Relaxed structures: I41/amd Sn(101) on Pm-3m PdCu3(110)

4 cells of Sn(101) on 4 of PdCu3(110), with [1-3-1] along [1-12]; the film is strained by +2.1% and −4.1% in the plane and +1.6% along its normal. The learned potential PET-MAD placed the film on the substrate, for up to three pairs of terminations. DFT then relaxed up to 6 Å on each side of the interface, with the rest of the substrate held and the rest of the film rigid, and the same atoms of each slab alone.

The strained slab of I41/amd Sn(101) alone (Sn40), relaxed in r2SCAN+rVV10:
40
Lattice="7.3305 5.1834 0 -7.3305 5.1834 0 0 0 25.6" pbc="T T F"
Sn 1.31 1.498 6.746
Sn -2.357 4.09 6.735
Sn -0.525 7.978 6.741
Sn 3.14 5.39 6.753
Sn 0.512 4.178 7.631
Sn 6.015 5.474 7.635
Sn -3.148 6.767 7.635
Sn 2.347 8.072 7.632
Sn -1.958 2.68 9.479
Sn 3.542 3.97 9.487
Sn -5.62 5.27 9.486
Sn -0.124 6.566 9.481
Sn 0.924 2.856 10.461
Sn -2.737 5.447 10.463
Sn 2.759 6.743 10.458
Sn -0.906 9.335 10.463
Sn -1.493 1.264 12.345
Sn -5.158 3.856 12.345
Sn 0.339 5.152 12.345
Sn -3.326 7.744 12.345
Sn 1.374 1.42 13.272
Sn -2.291 4.012 13.272
Sn 3.207 5.308 13.272
Sn -0.458 7.899 13.272
Sn 0.819 3.684 15.153
Sn 6.316 4.98 15.153
Sn -2.847 6.276 15.153
Sn 2.651 7.572 15.153
Sn -1.805 2.546 16.168
Sn 3.693 3.842 16.168
Sn -5.47 5.138 16.168
Sn 0.028 6.434 16.168
Sn 1.21 2.38 17.954
Sn -2.455 4.972 17.954
Sn 3.042 6.268 17.954
Sn -0.623 8.86 17.954
Sn -1.412 1.194 18.901
Sn -5.077 3.786 18.901
Sn 0.42 5.082 18.901
Sn -3.245 7.673 18.901

The interface (Cu60Pd20Sn40), relaxed in r2SCAN+rVV10:
120
Lattice="7.3305 5.1834 0 -7.3305 5.1834 0 0 0 40.32" pbc="T T F"
Pd -0.001 2.589 7.459
Cu -3.665 5.181 7.532
Cu 0 5.181 7.532
Cu 3.665 5.181 7.532
Pd -3.666 7.773 7.459
Pd 0 7.773 7.459
Pd 3.665 7.773 7.459
Cu 0 10.364 7.532
Cu -1.833 1.3 8.705
Cu 1.832 1.3 8.705
Cu -1.832 3.884 8.703
Cu 1.833 3.884 8.703
Cu -1.833 6.484 8.705
Cu 1.832 6.484 8.705
Cu -1.832 9.067 8.703
Cu 1.833 9.067 8.703
Pd 0 0 10.026
Cu -0.002 2.591 10.006
Cu 3.663 2.591 10.006
Pd -3.665 5.183 10.026
Pd 0 5.183 10.026
Pd 3.666 5.183 10.026
Cu -0.002 7.775 10.006
Cu 3.663 7.775 10.006
Cu -1.833 1.299 11.3
Cu 1.832 1.299 11.3
Cu -1.833 3.886 11.302
Cu 1.832 3.886 11.302
Cu 5.497 3.886 11.302
Cu -1.833 6.482 11.3
Cu 1.832 6.482 11.3
Cu 1.832 9.07 11.302
Cu 0 0 12.572
Pd -3.665 2.592 12.572
Pd 0 2.592 12.572
Pd 3.665 2.592 12.572
Cu -3.665 5.183 12.572
Cu 0 5.183 12.572
Cu 3.665 5.183 12.572
Pd 0 7.775 12.572
Cu -1.833 1.296 13.868
Cu 1.833 1.296 13.868
Cu -5.498 3.888 13.868
Cu -1.833 3.888 13.868
Cu 1.833 3.888 13.868
Cu 5.498 3.888 13.868
Cu -1.833 6.479 13.868
Cu 1.833 6.479 13.868
Pd -0.004 0.01 15.14
Pd 0.011 5.18 15.135
Cu -3.651 7.778 15.148
Cu 0 2.593 15.178
Pd -3.666 5.184 15.156
Pd 3.658 5.186 15.154
Cu -0.002 7.78 15.162
Cu 3.653 7.775 15.153
Cu -1.847 1.324 16.441
Cu 1.841 1.312 16.432
Cu -5.527 3.911 16.437
Cu -1.825 3.879 16.424
Cu 1.844 3.856 16.436
Cu 5.511 3.908 16.437
Cu -1.807 6.464 16.419
Cu 1.819 6.49 16.443
Cu -0.018 0.037 17.714
Pd -3.728 2.637 17.738
Cu 0.063 5.161 17.703
Cu 3.643 5.196 17.724
Pd -3.579 7.77 17.735
Pd 0.003 2.581 17.823
Cu -3.671 5.188 17.752
Pd -0.017 7.786 17.776
Cu -1.839 3.913 18.916
Cu -5.418 6.467 18.944
Cu 1.929 3.859 18.984
Cu -5.609 3.99 19.019
Cu -1.76 6.329 18.955
Cu 5.349 6.497 18.983
Cu 5.515 4.02 19.06
Cu 1.827 6.481 19.076
Sn -0.047 0.508 20.436
Sn 0.067 4.87 20.419
Sn -3.709 3.049 20.505
Sn -3.486 7.462 20.488
Sn 3.541 5.173 20.692
Sn -0.171 7.777 20.707
Sn -1.139 2.823 22.119
Sn -4.84 5.397 22.064
Sn 3.315 6.243 23.545
Sn -0.356 8.803 23.566
Sn 1.544 2.409 23.846
Sn -2.122 5 23.86
Sn -1.198 1.069 24.638
Sn -4.854 3.683 24.635
Sn 0.788 5.104 24.657
Sn -2.893 7.694 24.655
Sn -1.785 3.536 26.478
Sn 3.713 4.832 26.478
Sn -5.45 6.127 26.478
Sn 0.048 7.423 26.478
Sn 1.083 3.691 27.405
Sn 6.581 4.987 27.405
Sn -2.582 6.283 27.405
Sn 2.916 7.579 27.405
Sn -1.306 2.068 29.286
Sn 4.192 3.364 29.286
Sn -4.971 4.66 29.286
Sn 0.527 5.956 29.286
Sn 1.569 2.226 30.301
Sn -2.096 4.817 30.301
Sn 3.401 6.113 30.301
Sn -0.264 8.705 30.301
Sn -0.915 0.764 32.087
Sn -4.58 3.356 32.087
Sn 0.918 4.651 32.087
Sn -2.747 7.243 32.087
Sn -1.704 3.465 33.035
Sn 3.794 4.761 33.035
Sn -5.369 6.057 33.035
Sn 0.129 7.353 33.035
